Relaxed structures: P63/mmc Zr2InN(0001) on I-42m Cu2ZnSiTe4(103)

14 cells of Zr2InN(0001) on 2 of Cu2ZnSiTe4(103), with [01-10] along [3-1-1]; the film is strained by +0.8% and −3.3% in the plane and +0.9% along its normal. The learned potential PET-MAD placed the film on the substrate, for up to three pairs of terminations. DFT then relaxed up to 6 Å on each side of the interface, with the rest of the substrate held and the rest of the film rigid, and the same atoms of each slab alone.

The interface (28 Cu, 28 In, 28 N, 14 Si, 56 Te, 14 Zn and 56 Zr atoms), relaxed in r2SCAN+rVV10:
224
Lattice="2.976 10.714 0 -11.9041 0 0 0 0 50.4" pbc="T T F"
Te -10.407 1.94 7.059
Te -4.455 1.94 7.059
Te -7.47 8.524 7.644
Te -1.518 8.524 7.644
Si -11.391 0.008 8.12
Si -5.439 0.008 8.12
Te -7.192 4.541 8.595
Te -1.24 4.541 8.595
Cu -8.52 6.648 8.919
Cu -2.568 6.648 8.919
Zn -8.837 2.552 9.098
Zn -2.885 2.552 9.098
Te -7.454 0.246 9.558
Te -1.502 0.246 9.558
Cu -6.144 8.975 9.806
Cu -0.192 8.975 9.806
Te -4.583 6.98 10.338
Te 1.369 6.98 10.338
Si -5.947 4.864 10.751
Si 0.005 4.864 10.751
Te -10.436 2.835 11.236
Te -4.484 2.835 11.236
Cu -5.956 0.776 11.567
Cu -0.004 0.776 11.567
Te -7.419 9.479 11.988
Te -1.467 9.479 11.988
Zn -8.928 7.342 12.41
Zn -2.976 7.342 12.41
Te -7.392 5.213 12.841
Te -1.44 5.213 12.841
Cu -8.928 3.225 13.233
Cu -2.976 3.225 13.233
Te -7.488 1.158 13.571
Te -1.536 1.158 13.571
Si -5.952 9.822 14.055
Si 0 9.822 14.055
Te -4.512 7.773 14.539
Te 1.44 7.773 14.539
Cu -5.952 5.705 14.878
Cu 0 5.705 14.878
Te -10.368 3.717 15.269
Te -4.416 3.717 15.269
Zn -5.952 1.588 15.7
Zn 0 1.588 15.7
Te -7.392 10.173 16.131
Te -1.44 10.173 16.131
Cu -8.928 8.185 16.523
Cu -2.976 8.185 16.523
Te -7.488 6.118 16.862
Te -1.536 6.118 16.862
Si -8.928 4.068 17.346
Si -2.976 4.068 17.346
Te -7.488 2.019 17.829
Te -1.536 2.019 17.829
Cu -5.952 10.665 18.168
Cu 0 10.665 18.168
Te -4.416 8.677 18.56
Te 1.536 8.677 18.56
Zn -5.952 6.548 18.991
Zn 0 6.548 18.991
Te -10.368 4.419 19.422
Te -4.416 4.419 19.422
Cu -5.952 2.431 19.813
Cu 0 2.431 19.813
Te -10.464 0.363 20.152
Te -4.512 0.363 20.152
Si -8.928 9.028 20.636
Si -2.976 9.028 20.636
Te -7.488 6.979 21.12
Te -1.536 6.979 21.12
Cu -8.928 4.911 21.459
Cu -2.976 4.911 21.459
Te -7.392 2.923 21.85
Te -1.44 2.923 21.85
Zn -8.928 0.794 22.281
Zn -2.976 0.794 22.281
Te -4.416 9.379 22.712
Te 1.536 9.379 22.712
Cu -5.952 7.391 23.104
Cu 0 7.391 23.104
Te -4.512 5.323 23.442
Te 1.44 5.323 23.442
Si -5.952 3.274 23.926
Si 0 3.274 23.926
Te -4.463 1.285 24.404
Te -10.307 1.361 24.507
Cu -8.61 9.91 24.518
Cu -2.874 9.939 24.676
Te -1.569 7.802 25.071
Te -7.212 7.959 25.219
Zn -9.206 6.407 25.505
Zn -3.007 5.673 25.582
Te -7.248 4.059 26.076
Te -1.457 3.652 26.157
Te 1.394 10.185 26.225
Si 0.69 7.721 26.27
Cu -8.495 1.857 26.35
Te -4.654 10.108 26.444
Cu -2.965 1.628 26.455
Te -4.278 6.162 28.201
Zn -7.459 1.181 28.539
Te -4.606 1.599 28.488
Cu -5.766 4.077 28.473
Te -10.452 0.068 28.605
Cu -8.084 3.519 28.614
Te -10.725 4.198 28.603
Te -8.268 6.875 28.593
Zn -1.426 0.084 28.719
Cu -1.682 2.585 28.683
Cu -1.948 5.061 28.729
Te -0.242 7.948 28.707
Si -4.211 9.428 28.832
Zr -3.893 4.634 30.709
Zr -2.384 10.049 30.732
Zr -6.256 2.405 30.811
Zr -7.086 5.404 30.785
Zr 1.619 6.228 30.763
Zr -4.743 7.714 30.78
Zr -7.939 8.564 30.804
Zr -8.567 0.05 30.864
Zr 0.087 0.844 30.91
Zr -2.987 1.591 30.876
Zr -9.411 3.089 30.876
Zr -0.715 3.892 30.879
Zr -1.634 6.931 30.883
Zr 0.763 9.291 30.985
N -8.923 4.926 32.041
N -6.61 7.235 32.05
N -4.905 1.109 32.111
N -8.049 1.853 32.149
N 0.651 2.631 32.136
N -2.58 3.393 32.111
N -5.73 4.157 32.097
N -0.229 5.71 32.081
N -3.434 6.417 32.099
N 2.146 7.993 32.093
N -1.096 8.733 32.126
N -4.228 9.498 32.127
N -1.708 0.342 32.231
N -7.459 10.293 32.17
Zr -5.253 5.95 33.332
Zr -8.431 6.711 33.332
Zr -6.718 0.59 33.368
Zr -9.905 1.36 33.401
Zr -1.199 2.14 33.41
Zr -4.404 2.903 33.359
Zr -7.584 3.665 33.362
Zr 1.145 4.443 33.367
Zr -2.074 5.174 33.373
Zr 0.291 7.456 33.388
Zr -2.912 8.235 33.362
Zr -6.092 8.994 33.373
Zr 2.636 9.759 33.421
Zr -0.6 10.532 33.39
In -8.539 0.096 35.862
In 0.177 0.861 35.862
In -3.012 1.626 35.862
In -6.2 2.391 35.862
In -9.389 3.157 35.862
In -0.673 3.922 35.862
In -3.862 4.687 35.862
In -7.051 5.452 35.862
In 1.665 6.218 35.862
In -1.524 6.983 35.862
In -4.712 7.748 35.862
In -7.901 8.514 35.862
In 0.815 9.279 35.862
In -2.374 10.044 35.862
Zr -6.73 0.598 38.346
Zr -9.918 1.363 38.346
Zr -1.203 2.129 38.346
Zr -4.391 2.894 38.346
Zr -7.58 3.659 38.346
Zr 1.136 4.425 38.346
Zr -2.053 5.19 38.346
Zr -5.241 5.955 38.346
Zr -8.43 6.721 38.346
Zr 0.285 7.486 38.346
Zr -2.903 8.251 38.346
Zr -6.092 9.016 38.346
Zr 2.624 9.782 38.346
Zr -0.565 10.547 38.346
N -1.697 0.343 39.63
N -4.885 1.109 39.63
N -8.074 1.874 39.63
N 0.641 2.639 39.63
N -2.547 3.404 39.63
N -5.736 4.17 39.63
N -8.924 4.935 39.63
N -0.209 5.7 39.63
N -3.397 6.465 39.63
N -6.586 7.231 39.63
N 2.13 7.996 39.63
N -1.059 8.761 39.63
N -4.248 9.527 39.63
N -7.436 10.292 39.63
Zr -8.575 0.088 40.872
Zr 0.141 0.854 40.872
Zr -3.048 1.619 40.872
Zr -6.236 2.384 40.872
Zr -9.425 3.149 40.872
Zr -0.709 3.915 40.872
Zr -3.898 4.68 40.872
Zr -7.087 5.445 40.872
Zr 1.629 6.21 40.872
Zr -1.56 6.976 40.872
Zr -4.748 7.741 40.872
Zr -7.937 8.506 40.872
Zr 0.779 9.272 40.872
Zr -2.41 10.037 40.872
In -6.749 0.59 43.39
In -9.937 1.356 43.39
In -1.222 2.121 43.39
In -4.41 2.886 43.39
In -7.599 3.652 43.39
In 1.117 4.417 43.39
In -2.072 5.182 43.39
In -5.261 5.947 43.39
In -8.449 6.713 43.39
In 0.266 7.478 43.39
In -2.922 8.243 43.39
In -6.111 9.008 43.39
In 2.605 9.774 43.39
In -0.584 10.539 43.39

The strained slab of P63/mmc Zr2InN(0001) alone (28 In, 28 N and 56 Zr atoms), relaxed in r2SCAN+rVV10:
112
Lattice="2.976 10.714 0 -11.9041 0 0 0 0 25.6" pbc="T T F"
Zr -8.575 0.103 6.551
Zr 0.14 0.868 6.551
Zr -3.048 1.633 6.552
Zr -6.237 2.399 6.552
Zr -9.425 3.164 6.551
Zr -0.71 3.929 6.552
Zr -3.898 4.695 6.551
Zr -7.087 5.46 6.551
Zr 1.628 6.225 6.552
Zr -1.56 6.99 6.552
Zr -4.749 7.756 6.552
Zr -7.937 8.521 6.552
Zr 0.778 9.286 6.552
Zr -2.41 10.052 6.552
N -1.717 0.352 7.812
N -4.905 1.117 7.812
N -8.094 1.882 7.812
N 0.622 2.647 7.812
N -2.567 3.413 7.812
N -5.756 4.178 7.812
N -8.944 4.943 7.812
N -0.229 5.709 7.812
N -3.417 6.474 7.812
N -6.606 7.239 7.812
N 2.109 8.004 7.812
N -1.079 8.77 7.812
N -4.268 9.535 7.812
N -7.456 10.3 7.812
Zr -6.746 0.605 9.048
Zr -9.934 1.37 9.048
Zr -1.219 2.135 9.048
Zr -4.407 2.901 9.048
Zr -7.596 3.666 9.048
Zr 1.12 4.431 9.048
Zr -2.069 5.196 9.048
Zr -5.258 5.962 9.048
Zr -8.446 6.727 9.048
Zr 0.269 7.492 9.048
Zr -2.919 8.258 9.048
Zr -6.108 9.023 9.048
Zr 2.608 9.788 9.048
Zr -0.581 10.553 9.048
In -8.559 0.11 11.537
In 0.156 0.875 11.537
In -3.032 1.64 11.537
In -6.221 2.405 11.537
In -9.409 3.171 11.537
In -0.694 3.936 11.537
In -3.882 4.701 11.537
In -7.071 5.467 11.537
In 1.645 6.232 11.537
In -1.544 6.997 11.537
In -4.733 7.762 11.537
In -7.921 8.528 11.537
In 0.794 9.293 11.537
In -2.394 10.058 11.537
Zr -6.75 0.612 14.021
Zr -9.938 1.378 14.021
Zr -1.223 2.143 14.021
Zr -4.412 2.908 14.021
Zr -7.6 3.673 14.021
Zr 1.115 4.439 14.021
Zr -2.073 5.204 14.021
Zr -5.262 5.969 14.021
Zr -8.45 6.735 14.021
Zr 0.265 7.5 14.021
Zr -2.924 8.265 14.021
Zr -6.112 9.03 14.021
Zr 2.603 9.796 14.021
Zr -0.585 10.561 14.021
N -1.717 0.357 15.305
N -4.906 1.123 15.305
N -8.094 1.888 15.305
N 0.621 2.653 15.305
N -2.567 3.418 15.305
N -5.756 4.184 15.305
N -8.945 4.949 15.305
N -0.229 5.714 15.305
N -3.418 6.48 15.305
N -6.606 7.245 15.305
N 2.109 8.01 15.305
N -1.079 8.775 15.305
N -4.268 9.541 15.305
N -7.457 10.306 15.305
Zr -8.595 0.102 16.547
Zr 0.121 0.868 16.547
Zr -3.068 1.633 16.547
Zr -6.257 2.398 16.547
Zr -9.445 3.163 16.547
Zr -0.73 3.929 16.547
Zr -3.918 4.694 16.547
Zr -7.107 5.459 16.547
Zr 1.609 6.225 16.547
Zr -1.58 6.99 16.547
Zr -4.769 7.755 16.547
Zr -7.957 8.52 16.547
Zr 0.758 9.286 16.547
Zr -2.43 10.051 16.547
In -6.769 0.604 19.065
In -9.958 1.37 19.065
In -1.242 2.135 19.065
In -4.431 2.9 19.065
In -7.619 3.666 19.065
In 1.096 4.431 19.065
In -2.092 5.196 19.065
In -5.281 5.961 19.065
In -8.47 6.727 19.065
In 0.246 7.492 19.065
In -2.943 8.257 19.065
In -6.131 9.023 19.065
In 2.584 9.788 19.065
In -0.604 10.553 19.065

The interface (28 Cu, 28 In, 28 N, 14 Si, 56 Te, 14 Zn and 56 Zr atoms), relaxed in r2SCAN+rVV10:
224
Lattice="2.976 10.714 0 -11.9041 0 0 0 0 50.4" pbc="T T F"
Te -4.023 10.177 6.987
Te 1.929 10.177 6.987
Te -10.125 5.977 7.425
Te -4.173 5.977 7.425
Cu -8.741 0.983 7.68
Cu -2.789 0.983 7.68
Zn -5.336 8.129 8.073
Zn 0.616 8.129 8.073
Te -10.564 2.143 8.751
Te -4.612 2.143 8.751
Cu -5.585 4.568 8.832
Cu 0.367 4.568 8.832
Si -8.812 10.651 9.18
Si -2.86 10.651 9.18
Te -7.473 8.517 9.623
Te -1.521 8.517 9.623
Cu -9.213 6.523 9.746
Cu -3.26 6.523 9.746
Te -7.483 4.61 10.425
Te -1.531 4.61 10.425
Zn -8.894 2.4 10.805
Zn -2.942 2.4 10.805
Te -7.382 0.25 11.212
Te -1.43 0.25 11.212
Cu -5.948 8.958 11.615
Cu 0.004 8.958 11.615
Te -4.497 6.899 11.971
Te 1.455 6.899 11.971
Si -5.952 4.862 12.447
Si 0 4.862 12.447
Te -10.464 2.813 12.931
Te -4.512 2.813 12.931
Cu -5.952 0.745 13.27
Cu 0 0.745 13.27
Te -7.392 9.471 13.661
Te -1.44 9.471 13.661
Zn -8.928 7.342 14.092
Zn -2.976 7.342 14.092
Te -7.392 5.213 14.523
Te -1.44 5.213 14.523
Cu -8.928 3.225 14.915
Cu -2.976 3.225 14.915
Te -7.488 1.158 15.253
Te -1.536 1.158 15.253
Si -5.952 9.822 15.737
Si 0 9.822 15.737
Te -4.512 7.773 16.221
Te 1.44 7.773 16.221
Cu -5.952 5.705 16.56
Cu 0 5.705 16.56
Te -10.368 3.717 16.952
Te -4.416 3.717 16.952
Zn -5.952 1.588 17.383
Zn 0 1.588 17.383
Te -7.392 10.173 17.814
Te -1.44 10.173 17.814
Cu -8.928 8.185 18.205
Cu -2.976 8.185 18.205
Te -7.488 6.118 18.544
Te -1.536 6.118 18.544
Si -8.928 4.068 19.028
Si -2.976 4.068 19.028
Te -7.488 2.019 19.512
Te -1.536 2.019 19.512
Cu -5.952 10.665 19.85
Cu 0 10.665 19.85
Te -4.416 8.677 20.242
Te 1.536 8.677 20.242
Zn -5.952 6.548 20.673
Zn 0 6.548 20.673
Te -10.368 4.419 21.104
Te -4.416 4.419 21.104
Cu -5.952 2.431 21.495
Cu 0 2.431 21.495
Te -10.464 0.363 21.834
Te -4.512 0.363 21.834
Si -8.928 9.028 22.318
Si -2.976 9.028 22.318
Te -7.488 6.979 22.802
Te -1.536 6.979 22.802
Cu -8.928 4.911 23.141
Cu -2.976 4.911 23.141
Te -7.392 2.923 23.532
Te -1.44 2.923 23.532
Zn -8.965 0.867 23.968
Zn -3.027 0.882 24.01
Te -4.521 9.411 24.312
Te 1.482 9.42 24.387
Cu -5.795 7.262 24.69
Cu -0.004 7.392 24.835
Te 1.374 5.229 25.034
Te -4.331 5.295 25.179
Si -6.109 3.554 25.72
Si -0.221 3.285 25.813
Te -4.587 1.444 26.126
Te -10.45 1.27 26.156
Cu -3.025 10.071 26.186
Cu -8.746 9.788 26.271
Te -7.399 7.623 26.649
Te -1.558 8.102 26.853
Zn -8.851 5.393 27.042
Cu -10.613 0.26 28.614
Cu -3.916 1.288 28.646
Te -1.594 2.666 28.647
Te -8.269 3.176 28.601
Te 1.865 9.305 28.608
Te -4.271 10.403 28.555
Te -5.367 5.218 28.697
Te 0.762 5.696 28.702
Zn -2.727 6.646 28.744
Si -1.01 9.672 28.84
Si -6.775 8.658 28.883
Zr -5.526 0.436 30.831
Zr -8.766 1.197 30.768
Zr -6.385 3.53 30.835
Zr -0.019 1.971 30.913
Zr -9.61 4.311 30.894
Zr -0.913 5.013 30.884
Zr -7.197 6.615 30.867
Zr 1.47 7.394 30.902
Zr -4.912 8.844 30.918
Zr -8.155 9.649 30.901
Zr 0.559 10.449 30.91
Zr -3.258 2.753 30.961
Zr -3.999 5.819 31.047
Zr -1.727 8.081 31.021
N -6.923 1.713 32.095
N -10.076 2.504 32.114
N -7.752 4.775 32.118
N -6.25 10.141 32.129
N -0.547 0.239 32.178
N -3.733 0.99 32.219
N -1.371 3.244 32.21
N -4.583 4.026 32.218
N 0.936 5.567 32.191
N -5.441 7.074 32.184
N -8.605 7.85 32.182
N 0.132 8.644 32.207
N -3.058 9.4 32.163
N -2.183 6.292 32.295
Zr -10.568 0.714 33.412
Zr -5.109 2.236 33.429
Zr -8.261 2.987 33.371
Zr 0.476 3.761 33.432
Zr -5.954 5.293 33.438
Zr -9.088 6.065 33.422
Zr -6.777 8.367 33.437
Zr 1.955 9.14 33.444
Zr -4.434 10.656 33.404
Zr -1.871 1.478 33.473
Zr -2.72 4.518 33.479
Zr -0.37 6.84 33.47
Zr -3.587 7.612 33.473
Zr -1.243 9.914 33.456
In -5.599 0.444 35.926
In -8.788 1.209 35.926
In -0.072 1.975 35.926
In -3.261 2.74 35.926
In -6.449 3.505 35.926
In -9.638 4.27 35.926
In -0.923 5.036 35.926
In -4.111 5.801 35.926
In -7.3 6.566 35.926
In 1.416 7.332 35.926
In -1.773 8.097 35.926
In -4.961 8.862 35.926
In -8.15 9.627 35.926
In 0.565 10.393 35.926
Zr -10.597 0.707 38.41
Zr -1.881 1.472 38.41
Zr -5.07 2.237 38.41
Zr -8.259 3.002 38.41
Zr 0.457 3.768 38.41
Zr -2.732 4.533 38.41
Zr -5.92 5.298 38.41
Zr -9.109 6.064 38.41
Zr -0.393 6.829 38.41
Zr -3.582 7.594 38.41
Zr -6.771 8.359 38.41
Zr 1.945 9.125 38.41
Zr -1.244 9.89 38.41
Zr -4.432 10.655 38.41
N -0.537 0.196 39.694
N -3.726 0.962 39.694
N -6.914 1.727 39.694
N -10.103 2.492 39.694
N -1.387 3.257 39.694
N -4.576 4.023 39.694
N -7.764 4.788 39.694
N 0.951 5.553 39.694
N -2.238 6.319 39.694
N -5.426 7.084 39.694
N -8.615 7.849 39.694
N 0.101 8.614 39.694
N -3.088 9.38 39.694
N -6.276 10.145 39.694
Zr -5.563 0.451 40.936
Zr -8.752 1.217 40.936
Zr -0.036 1.982 40.936
Zr -3.225 2.747 40.936
Zr -6.414 3.512 40.936
Zr -9.602 4.278 40.936
Zr -0.887 5.043 40.936
Zr -4.075 5.808 40.936
Zr -7.264 6.574 40.936
Zr 1.452 7.339 40.936
Zr -1.737 8.104 40.936
Zr -4.926 8.869 40.936
Zr -8.114 9.635 40.936
Zr 0.601 10.4 40.936
In -10.578 0.714 43.454
In -1.862 1.48 43.454
In -5.051 2.245 43.454
In -8.239 3.01 43.454
In 0.476 3.776 43.454
In -2.713 4.541 43.454
In -5.901 5.306 43.454
In -9.09 6.071 43.454
In -0.374 6.837 43.454
In -3.563 7.602 43.454
In -6.752 8.367 43.454
In 1.964 9.133 43.454
In -1.225 9.898 43.454
In -4.413 10.663 43.454
